Relaxed structures: Cmcm SnSe(010) on P4mm BaTiO3(110)

4 cells of SnSe(010) on 3 of BaTiO3(110), with [001] along [001]; the film is strained by −0.9% and −4.5% in the plane and +1.5% along its normal. The learned potential PET-MAD placed the film on the substrate, for up to three pairs of terminations. DFT then relaxed up to 6 Å on each side of the interface, with the rest of the substrate held and the rest of the film rigid, and the same atoms of each slab alone.

The interface (21 Ba, 63 O, 32 Se, 32 Sn and 21 Ti atoms), relaxed in r2SCAN+rVV10:
169
Lattice="4.0379 0 0 0 16.8694 0 0 0 56" pbc="T T F"
O 1.973 1.396 6.74
O 1.973 7.019 6.74
O 1.973 12.642 6.74
Ba 4.036 5.618 7.761
Ba 4.036 11.241 7.761
Ba 4.036 16.864 7.761
O 3.964 2.929 7.923
O 3.964 8.552 7.923
O 3.964 14.175 7.923
Ti 2.059 2.592 8.004
Ti 2.059 8.215 8.004
Ti 2.059 13.838 8.004
O 1.956 4.353 9.247
O 1.956 9.976 9.247
O 1.956 15.599 9.247
O 1.985 1.456 9.411
O 1.985 7.079 9.411
O 1.985 12.703 9.411
Ti 2.103 5.542 10.717
O 3.947 5.612 10.715
Ti 2.103 11.165 10.717
O 3.947 11.236 10.715
Ti 2.103 16.788 10.717
O 3.947 16.859 10.715
Ba 0.016 2.79 10.76
Ba 0.016 8.413 10.76
Ba 0.016 14.036 10.76
O 1.974 1.406 12.143
O 1.974 4.217 12.143
O 1.974 7.029 12.143
O 1.974 9.841 12.143
O 1.974 12.652 12.143
O 1.974 15.464 12.143
Ba 0.013 0 13.548
Ti 2.087 2.812 13.548
O 3.953 2.812 13.548
Ba 0.013 5.623 13.548
Ti 2.087 8.435 13.548
O 3.953 8.435 13.548
Ba 0.013 11.246 13.548
Ti 2.087 14.058 13.548
O 3.953 14.058 13.548
O 1.974 1.406 14.954
O 1.974 4.217 14.954
O 1.974 7.029 14.954
O 1.974 9.841 14.954
O 1.974 12.652 14.954
O 1.974 15.464 14.954
Ti 2.087 0 16.36
O 3.953 0 16.36
Ba 0.013 2.812 16.36
Ti 2.087 5.623 16.36
O 3.953 5.623 16.36
Ba 0.013 8.435 16.36
Ti 2.087 11.246 16.36
O 3.953 11.246 16.36
Ba 0.013 14.058 16.36
O 1.974 1.406 17.766
O 1.974 4.217 17.766
O 1.974 7.029 17.766
O 1.974 9.841 17.766
O 1.974 12.652 17.766
O 1.974 15.464 17.766
Ba 0.013 0 19.172
Ti 2.087 2.812 19.172
O 3.953 2.812 19.172
Ba 0.013 5.623 19.172
Ti 2.087 8.435 19.172
O 3.953 8.435 19.172
Ba 0.013 11.246 19.172
Ti 2.087 14.058 19.172
O 3.953 14.058 19.172
O 1.968 1.456 20.559
O 1.979 4.253 20.622
O 1.965 7.051 20.584
O 1.975 9.848 20.634
O 1.968 12.669 20.567
O 1.976 15.481 20.618
Ba 0.012 2.818 21.923
O 3.944 0.04 21.997
Ti 2.098 5.615 21.958
O 3.939 5.668 22.007
Ba 0.012 8.481 21.976
Ti 2.1 11.232 22.019
O 3.933 11.269 22.027
Ba 0.009 14.076 21.972
Ti 2.099 16.819 22.001
O 1.974 1.502 23.315
O 1.973 12.762 23.296
O 1.979 7.135 23.351
O 1.936 4.404 23.496
O 1.934 9.997 23.54
O 1.95 15.677 23.493
Ti 2.086 2.748 24.598
O 3.938 2.961 24.674
Ti 2.081 8.332 24.703
Ti 2.057 13.942 24.706
O 3.956 14.22 24.748
O 3.927 8.571 24.796
Ba 4.022 5.68 24.904
Ba 4.03 0.069 25.021
Ba 4.023 11.321 25.077
O 1.932 1.65 26.047
O 1.967 12.733 25.958
O 1.937 7.092 26.057
Sn 1.944 14.759 27.987
Se 3.965 4.491 28.067
Sn 1.937 2.178 28.162
Sn 1.948 6.594 28.227
Sn 1.954 10.603 28.281
Se 3.961 0.229 28.451
Se 3.965 12.906 28.52
Se 3.968 8.677 28.615
Se 1.938 15.054 30.681
Se 1.94 10.865 30.91
Sn 3.965 4.324 31.015
Sn 3.964 0.195 31.232
Se 1.938 2.363 31.18
Se 1.939 6.548 31.241
Sn 3.963 12.866 31.295
Sn 3.962 8.454 31.423
Sn 1.955 0.382 34.204
Sn 1.955 4.599 34.204
Sn 1.955 8.817 34.204
Sn 1.955 13.034 34.204
Se 3.977 2.489 34.533
Se 3.977 6.706 34.533
Se 3.977 10.924 34.533
Se 3.977 15.141 34.533
Se 1.956 0.376 36.941
Se 1.956 4.593 36.941
Se 1.956 8.811 36.941
Se 1.956 13.028 36.941
Sn 3.974 2.485 37.269
Sn 3.974 6.703 37.269
Sn 3.974 10.92 37.269
Sn 3.974 15.137 37.269
Sn 1.955 2.491 40.158
Sn 1.955 6.708 40.158
Sn 1.955 10.925 40.158
Sn 1.955 15.143 40.158
Se 3.977 0.381 40.487
Se 3.977 4.598 40.487
Se 3.977 8.815 40.487
Se 3.977 13.033 40.487
Se 1.956 2.485 42.895
Se 1.956 6.702 42.895
Se 1.956 10.919 42.895
Se 1.956 15.137 42.895
Sn 3.974 0.377 43.223
Sn 3.974 4.594 43.223
Sn 3.974 8.811 43.223
Sn 3.974 13.029 43.223
Sn 1.935 0.358 46.145
Sn 1.935 4.575 46.145
Sn 1.935 8.792 46.145
Sn 1.935 13.01 46.145
Se 3.98 2.479 46.483
Se 3.98 6.696 46.483
Se 3.98 10.914 46.483
Se 3.98 15.131 46.483
Se 1.964 0.362 48.864
Se 1.964 4.58 48.864
Se 1.964 8.797 48.864
Se 1.964 13.014 48.864
Sn 3.978 2.472 49.207
Sn 3.978 6.689 49.207
Sn 3.978 10.907 49.207
Sn 3.978 15.124 49.207

The strained slab of Cmcm SnSe(010) alone (32 Se and 32 Sn atoms), relaxed in r2SCAN+rVV10:
64
Lattice="4.0379 0 0 0 16.8694 0 0 0 34.56" pbc="T T F"
Sn 2.275 2.315 6.791
Sn 2.274 6.532 6.793
Sn 2.275 10.75 6.792
Sn 2.275 14.967 6.791
Se 0.256 0.348 7.194
Se 0.256 4.565 7.195
Se 0.256 8.783 7.196
Se 0.256 13.001 7.195
Se 2.276 2.452 9.502
Se 2.276 6.669 9.504
Se 2.276 10.887 9.503
Se 2.276 15.104 9.502
Sn 0.259 0.205 9.91
Sn 0.259 4.422 9.911
Sn 0.259 8.64 9.912
Sn 0.259 12.858 9.911
Sn 2.281 0.446 12.771
Sn 2.281 4.663 12.771
Sn 2.281 8.881 12.771
Sn 2.281 13.098 12.771
Se 0.265 2.553 13.1
Se 0.265 6.77 13.1
Se 0.265 10.988 13.1
Se 0.265 15.205 13.1
Se 2.283 0.44 15.508
Se 2.283 4.657 15.508
Se 2.283 8.875 15.508
Se 2.283 13.092 15.508
Sn 0.262 2.549 15.836
Sn 0.262 6.766 15.836
Sn 0.262 10.984 15.836
Sn 0.262 15.201 15.836
Sn 2.281 2.555 18.725
Sn 2.281 6.772 18.725
Sn 2.281 10.989 18.725
Sn 2.281 15.207 18.725
Se 0.265 0.444 19.054
Se 0.265 4.662 19.054
Se 0.265 8.879 19.054
Se 0.265 13.096 19.054
Se 2.283 2.549 21.462
Se 2.283 6.766 21.462
Se 2.283 10.983 21.462
Se 2.283 15.201 21.462
Sn 0.262 0.441 21.79
Sn 0.262 4.658 21.79
Sn 0.262 8.875 21.79
Sn 0.262 13.092 21.79
Sn 2.261 0.422 24.712
Sn 2.261 4.639 24.712
Sn 2.261 8.856 24.712
Sn 2.261 13.074 24.712
Se 0.269 2.543 25.05
Se 0.269 6.76 25.05
Se 0.269 10.977 25.05
Se 0.269 15.195 25.05
Se 2.29 0.426 27.431
Se 2.29 4.644 27.431
Se 2.29 8.861 27.431
Se 2.29 13.078 27.431
Sn 0.266 2.536 27.774
Sn 0.266 6.753 27.774
Sn 0.266 10.971 27.774
Sn 0.266 15.188 27.774
